Relaxed structures from a DFT study of Ru(0001) under a methylated silica monolayer that faces it with 2 metal-bound oxygens and 2 hydroxyl groups per Si8O12 cell

They can include metastable forms and reference structures, such as a clean host or a free molecule. Learned potentials proposed many of the starting structures, and made any amorphous part.

A slab (C4H14O16Ru52Si8), relaxed in r2SCAN+rVV10 with the first 26 atoms held:
94
Lattice="9.4392 2.3356 0 -6.7423 7.0068 0 0 0 30" pbc="T T F"
Ru 0 1.557 7.5
Ru 2.697 1.557 7.5
Ru 5.394 1.557 7.5
Ru -1.348 3.893 7.5
Ru 1.348 3.893 7.5
Ru 4.045 3.893 7.5
Ru 6.742 3.893 7.5
Ru -5.394 6.228 7.5
Ru -2.697 6.228 7.5
Ru 0 6.228 7.5
Ru 2.697 6.228 7.5
Ru 5.394 6.228 7.5
Ru 1.348 8.564 7.5
Ru 0 0 9.626
Ru -1.348 2.336 9.626
Ru 1.348 2.336 9.626
Ru 4.045 2.336 9.626
Ru 6.742 2.336 9.626
Ru -2.697 4.671 9.626
Ru 0 4.671 9.626
Ru 2.697 4.671 9.626
Ru 5.394 4.671 9.626
Ru -4.045 7.007 9.626
Ru -1.348 7.007 9.626
Ru 1.348 7.007 9.626
Ru 4.045 7.007 9.626
Ru -1.336 3.901 11.743
Ru 6.742 3.884 11.745
Ru 5.388 6.229 11.731
Ru -0.005 1.556 11.774
Ru 2.697 1.559 11.772
Ru 5.396 1.556 11.767
Ru 1.346 3.89 11.779
Ru 4.041 3.887 11.778
Ru -5.39 6.229 11.759
Ru -2.7 6.236 11.755
Ru -0.004 6.222 11.759
Ru 2.696 6.23 11.76
Ru 1.347 8.564 11.763
Ru -1.375 2.345 13.801
Ru 1.312 2.301 13.83
Ru 4.065 2.315 13.834
Ru 6.769 2.297 13.8
Ru -2.701 4.651 13.787
Ru 0.005 4.701 13.804
Ru 2.682 4.707 13.821
Ru 5.433 4.695 13.777
Ru -4.04 6.982 13.781
Ru -1.335 6.99 13.806
Ru 1.341 7.027 13.792
Ru 4.028 7.047 13.797
Ru 2.68 9.311 13.793
O -2.751 3.191 15.425
O 3.952 2.364 15.98
O 2.886 4.672 16.011
O 1.385 2.079 16.087
H 2.395 2.088 16.128
H 3.413 3.815 16.12
O 4.922 6.916 16.773
Si -3.13 3.755 16.887
O -1.569 7.146 16.875
O 0.468 5.305 16.969
Si 4.91 1.727 17.106
O -6.026 6.677 17.105
O 6.399 2.372 17.211
Si 0.637 1.265 17.301
Si 2.043 5.179 17.316
O -0.916 1.676 17.384
O -1.987 4.673 17.547
Si -0.914 5.864 17.649
O 2.524 6.641 17.808
Si 3.837 7.597 17.766
O 6.096 4.858 17.931
Si 7.095 3.576 18.052
O 4.096 1.999 18.512
O 2.373 4.105 18.485
O 1.442 1.653 18.66
Si 2.692 2.621 19.082
H -4.03 6.127 19.43
C -0.585 6.287 19.416
C -4.911 5.482 19.461
H 0.177 7.066 19.488
C 7.344 3.089 19.812
H 8.038 2.247 19.884
H -1.488 6.651 19.912
H 4.826 6.851 19.876
H -0.223 5.411 19.96
H -5.636 5.94 20.137
H 6.4 2.785 20.268
H 7.761 3.917 20.39
C 2.805 2.707 20.912
H 3.616 3.37 21.218
H 2.998 1.719 21.335
H 1.877 3.086 21.343

A slab (C4H14O16Ru52Si8), relaxed in r2SCAN+rVV10 with the first 26 atoms held:
94
Lattice="9.4392 2.3356 0 -6.7423 7.0068 0 0 0 30" pbc="T T F"
Ru 0 1.557 7.5
Ru 2.697 1.557 7.5
Ru 5.394 1.557 7.5
Ru -1.348 3.893 7.5
Ru 1.348 3.893 7.5
Ru 4.045 3.893 7.5
Ru 6.742 3.893 7.5
Ru -5.394 6.228 7.5
Ru -2.697 6.228 7.5
Ru 0 6.228 7.5
Ru 2.697 6.228 7.5
Ru 5.394 6.228 7.5
Ru 1.348 8.564 7.5
Ru 0 0 9.626
Ru -1.348 2.336 9.626
Ru 1.348 2.336 9.626
Ru 4.045 2.336 9.626
Ru 6.742 2.336 9.626
Ru -2.697 4.671 9.626
Ru 0 4.671 9.626
Ru 2.697 4.671 9.626
Ru 5.394 4.671 9.626
Ru -4.045 7.007 9.626
Ru -1.348 7.007 9.626
Ru 1.348 7.007 9.626
Ru 4.045 7.007 9.626
Ru 5.395 1.545 11.749
Ru 4.041 3.9 11.746
Ru 6.749 3.905 11.749
Ru -0.007 1.551 11.762
Ru 2.694 1.556 11.763
Ru -1.345 3.89 11.759
Ru 1.349 3.891 11.761
Ru -5.392 6.227 11.758
Ru -2.698 6.229 11.766
Ru 0 6.226 11.754
Ru 2.698 6.237 11.755
Ru 5.388 6.23 11.772
Ru 1.348 8.561 11.781
Ru -1.338 2.346 13.786
Ru 1.334 2.309 13.81
Ru 4.094 2.316 13.789
Ru 6.718 2.348 13.799
Ru 5.396 4.645 13.8
Ru -2.692 4.677 13.845
Ru -0.019 4.685 13.783
Ru 2.686 4.705 13.813
Ru -4.037 6.996 13.787
Ru -1.345 6.98 13.794
Ru 1.344 7.008 13.814
Ru 4.038 7.034 13.787
Ru 2.699 9.324 13.824
O 5.359 3.118 15.439
O 1.388 2.374 15.896
O 2.593 4.502 15.968
H 2.099 3.573 16.055
O -2.991 4.8 16.147
H -3.863 5.231 16.065
O -0.097 0.238 16.632
O 1.857 6.956 16.751
Si 1.061 1.32 17.047
Si 5.634 2.829 17.001
O 6.872 1.819 17.2
Si 2.476 5.529 17.22
Si 1.681 8.453 17.402
O -0.832 4.226 17.5
O -4.402 7.423 17.504
Si -2.243 4.984 17.594
O 4.332 2.157 17.705
O 5.979 4.2 17.799
O 3.919 5.871 17.848
O -2.003 6.534 17.982
O 1.595 4.758 18.347
Si -3.016 7.777 18.287
O 0.637 2.21 18.361
Si 0.302 3.789 18.59
Si 5.238 5.368 18.648
O -3.187 4.309 18.735
C 2.13 8.42 19.194
H 3.195 8.218 19.326
H 8.652 2.377 19.658
H 1.566 7.645 19.719
C 3.44 0.921 20.101
H 2.702 1.697 20.313
C -0.258 4.016 20.329
H 4.076 3.988 20.285
C 4.797 4.807 20.343
H -0.571 5.047 20.508
H -3.679 6.985 20.503
H 4.364 1.17 20.628
H -1.101 3.363 20.559
H 5.673 4.45 20.889
H 4.343 5.616 20.918
H 0.553 3.786 21.023

A slab (C4H14O16Ru52Si8), relaxed in r2SCAN+rVV10 with the first 26 atoms held:
94
Lattice="9.4392 2.3356 0 -6.7423 7.0068 0 0 0 30" pbc="T T F"
Ru 0 1.557 7.5
Ru 2.697 1.557 7.5
Ru 5.394 1.557 7.5
Ru -1.348 3.893 7.5
Ru 1.348 3.893 7.5
Ru 4.045 3.893 7.5
Ru 6.742 3.893 7.5
Ru -5.394 6.228 7.5
Ru -2.697 6.228 7.5
Ru 0 6.228 7.5
Ru 2.697 6.228 7.5
Ru 5.394 6.228 7.5
Ru 1.348 8.564 7.5
Ru 0 0 9.626
Ru -1.348 2.336 9.626
Ru 1.348 2.336 9.626
Ru 4.045 2.336 9.626
Ru 6.742 2.336 9.626
Ru -2.697 4.671 9.626
Ru 0 4.671 9.626
Ru 2.697 4.671 9.626
Ru 5.394 4.671 9.626
Ru -4.045 7.007 9.626
Ru -1.348 7.007 9.626
Ru 1.348 7.007 9.626
Ru 4.045 7.007 9.626
Ru 5.384 1.557 11.74
Ru -0.005 1.56 11.765
Ru 2.695 1.556 11.76
Ru -1.348 3.9 11.774
Ru 1.352 3.892 11.752
Ru 4.05 3.898 11.762
Ru 6.744 3.893 11.763
Ru -5.391 6.229 11.762
Ru -2.703 6.223 11.762
Ru 0.001 6.221 11.752
Ru 2.696 6.235 11.77
Ru 5.395 6.229 11.765
Ru 1.363 8.569 11.753
Ru 1.389 2.333 13.773
Ru 4.017 2.35 13.811
Ru 6.712 2.296 13.776
Ru -1.389 2.354 13.824
Ru -2.728 4.689 13.812
Ru 0.049 4.666 13.821
Ru 2.732 4.671 13.799
Ru 5.372 4.684 13.789
Ru -6.702 7.01 13.84
Ru -4.039 7.005 13.799
Ru -1.341 7.031 13.783
Ru 1.346 7.015 13.796
Ru 4.062 6.99 13.802
O -0.238 7.824 15.439
O -0.082 0.247 16.049
O -1.439 2.388 15.982
O 0.326 4.349 16.033
H -0.688 1.068 16.093
H -0.274 3.549 16.103
O 4.635 2.283 16.64
O -2.742 4.538 16.814
Si -0.997 8.114 16.828
O 2.869 4.21 16.929
Si -2.449 2.963 17.102
O -4.431 6.614 17.071
O 5.524 4.642 17.253
Si 1.364 4.712 17.253
Si -5.939 7.073 17.409
Si 4.285 3.626 17.492
O 1.403 6.3 17.458
O -1.781 6.847 17.451
Si -3.073 5.897 17.646
O 0.14 8.552 17.925
O 0.781 1.494 18.175
O 2.78 8.329 18.384
O -1.606 2.774 18.503
Si 1.34 7.574 18.461
O 0.761 4.033 18.6
Si -0.043 2.658 18.968
C 4.112 3.246 19.29
H 3.335 2.492 19.44
C -3.307 5.542 19.443
H -4.135 4.846 19.598
H 5.053 2.863 19.69
H 3.832 4.135 19.861
H -2.407 5.101 19.875
H -3.537 6.461 19.989
C 1.018 7.063 20.199
H 0.069 6.527 20.26
H 1.803 6.403 20.573
C 0.005 2.377 20.782
H 0.962 7.932 20.858
H -0.492 1.439 21.038
H 1.035 2.325 21.141
H -0.502 3.183 21.316

A slab (C4H14O16Ru52Si8), relaxed in r2SCAN+rVV10 with the first 26 atoms held:
94
Lattice="9.4392 2.3356 0 -6.7423 7.0068 0 0 0 30" pbc="T T F"
Ru 0 1.557 7.5
Ru 2.697 1.557 7.5
Ru 5.394 1.557 7.5
Ru -1.348 3.893 7.5
Ru 1.348 3.893 7.5
Ru 4.045 3.893 7.5
Ru 6.742 3.893 7.5
Ru -5.394 6.228 7.5
Ru -2.697 6.228 7.5
Ru 0 6.228 7.5
Ru 2.697 6.228 7.5
Ru 5.394 6.228 7.5
Ru 1.348 8.564 7.5
Ru 0 0 9.626
Ru -1.348 2.336 9.626
Ru 1.348 2.336 9.626
Ru 4.045 2.336 9.626
Ru 6.742 2.336 9.626
Ru -2.697 4.671 9.626
Ru 0 4.671 9.626
Ru 2.697 4.671 9.626
Ru 5.394 4.671 9.626
Ru -4.045 7.007 9.626
Ru -1.348 7.007 9.626
Ru 1.348 7.007 9.626
Ru 4.045 7.007 9.626
Ru 5.388 1.557 11.734
Ru 1.359 8.567 11.739
Ru -0.001 1.555 11.761
Ru 2.7 1.553 11.766
Ru -1.348 3.893 11.766
Ru 1.35 3.895 11.754
Ru 4.041 3.896 11.758
Ru 6.74 3.899 11.773
Ru -5.395 6.231 11.767
Ru -2.694 6.22 11.765
Ru 0.003 6.218 11.752
Ru 2.702 6.228 11.777
Ru 5.394 6.225 11.769
Ru 0.039 0.02 13.79
Ru -1.328 2.343 13.832
Ru 1.359 2.329 13.792
Ru 3.995 2.329 13.786
Ru 6.752 2.294 13.772
Ru 2.66 4.644 13.807
Ru 5.365 4.637 13.813
Ru -2.678 4.697 13.788
Ru 0.004 4.654 13.801
Ru -4.042 7.024 13.804
Ru -1.328 7 13.813
Ru 1.322 7.017 13.804
Ru 4.067 7.032 13.83
O -0.005 7.811 15.442
O 5.351 4.236 15.882
O -1.623 2.335 16.022
H 6.807 4.443 16.061
O 4.15 7.08 16.076
H 3.534 6.355 16.301
O 2.851 4.609 16.807
O -3.752 6.768 16.938
Si 4.315 3.871 17.035
Si 0.116 7.619 17.036
O 0.196 3.968 17.113
O 3.973 2.291 17.183
Si -4.963 5.769 17.322
Si -1.077 3.01 17.4
O 1.182 6.451 17.406
Si 1.454 4.869 17.644
O 7.333 2.003 17.74
O -6.24 6.664 17.656
O -1.291 7.182 17.706
Si -2.789 7.788 17.791
O -2.323 3.805 18.069
O -0.685 1.829 18.449
O 4.96 4.484 18.418
Si 8.673 2.539 18.489
O 4.791 7.156 18.604
Si 5.733 5.847 18.89
C 1.714 4.538 19.439
C 3.382 0.845 19.545
H 2.333 1.147 19.603
H 1.991 3.498 19.62
H 2.507 5.174 19.838
H 0.794 4.742 19.995
H -3.268 6.876 20.027
H 3.974 1.568 20.111
C 1.974 8.974 20.238
H 1.98 7.882 20.271
C 6.068 5.712 20.693
H 7.84 2.316 20.788
H -6.572 6.996 20.756
H 6.731 4.867 20.891
H -2.884 4.278 21.069
H 5.147 5.559 21.257

A slab (C4H14O16Ru52Si8), relaxed in r2SCAN+rVV10 with the first 26 atoms held:
94
Lattice="9.4392 2.3356 0 -6.7423 7.0068 0 0 0 30" pbc="T T F"
Ru 0 1.557 7.5
Ru 2.697 1.557 7.5
Ru 5.394 1.557 7.5
Ru -1.348 3.893 7.5
Ru 1.348 3.893 7.5
Ru 4.045 3.893 7.5
Ru 6.742 3.893 7.5
Ru -5.394 6.228 7.5
Ru -2.697 6.228 7.5
Ru 0 6.228 7.5
Ru 2.697 6.228 7.5
Ru 5.394 6.228 7.5
Ru 1.348 8.564 7.5
Ru 0 0 9.626
Ru -1.348 2.336 9.626
Ru 1.348 2.336 9.626
Ru 4.045 2.336 9.626
Ru 6.742 2.336 9.626
Ru -2.697 4.671 9.626
Ru 0 4.671 9.626
Ru 2.697 4.671 9.626
Ru 5.394 4.671 9.626
Ru -4.045 7.007 9.626
Ru -1.348 7.007 9.626
Ru 1.348 7.007 9.626
Ru 4.045 7.007 9.626
Ru 2.688 1.566 11.747
Ru 5.398 1.569 11.747
Ru -2.697 6.218 11.743
Ru 0.009 1.557 11.75
Ru -1.348 3.894 11.755
Ru 1.351 3.899 11.765
Ru 4.037 3.897 11.776
Ru 6.744 3.892 11.754
Ru -5.395 6.219 11.763
Ru 0.001 6.228 11.779
Ru 2.697 6.229 11.766
Ru 5.389 6.229 11.771
Ru 1.338 8.556 11.76
Ru 4.047 2.31 13.801
Ru -1.361 2.35 13.764
Ru 1.326 2.367 13.826
Ru 6.749 2.353 13.781
Ru -2.696 4.636 13.798
Ru -0.01 4.681 13.82
Ru 2.704 4.7 13.801
Ru 5.39 4.674 13.84
Ru -3.999 6.987 13.786
Ru -1.38 7.018 13.797
Ru 1.35 7 13.821
Ru 4.059 6.989 13.8
Ru 2.682 9.317 13.795
O -2.737 7.768 15.406
O 0.027 0.104 15.928
O 1.188 2.248 15.923
H 6.734 5.048 15.927
H 0.559 1.028 16.051
O 5.983 4.564 16.331
O 0.523 4.784 16.649
O 1.172 7.398 16.608
Si -2.56 7.573 17.001
Si 0.789 3.235 17.117
Si 2.284 8.465 17.139
O -1.262 6.657 17.3
Si 0.294 6.235 17.387
O 4.32 2.013 17.712
O -3.846 6.845 17.659
O 3.514 7.596 17.709
O -0.573 2.675 17.814
Si 5.668 4.985 17.88
O -3.547 4.237 18.073
O 8.476 2.395 18.343
O 1.936 3.194 18.266
O 4.157 4.564 18.253
Si -4.469 5.535 18.373
Si 3.516 3.106 18.61
Si -1.188 1.589 18.86
O 6.651 4.2 18.907
H 1.867 5.905 19.245
C 0.804 6.135 19.157
H 0.24 5.353 19.672
H 0.61 7.085 19.66
C -4.618 5.79 20.192
C 3.702 2.712 20.4
H -5.268 6.634 20.425
C -0.46 1.803 20.537
H 0.631 1.813 20.486
H 3.308 1.716 20.619
H -3.64 5.975 20.643
H 4.756 2.73 20.683
H 4.398 7.236 20.665
H -0.778 2.757 20.963
H 3.166 3.431 21.023
H -0.768 1.008 21.219
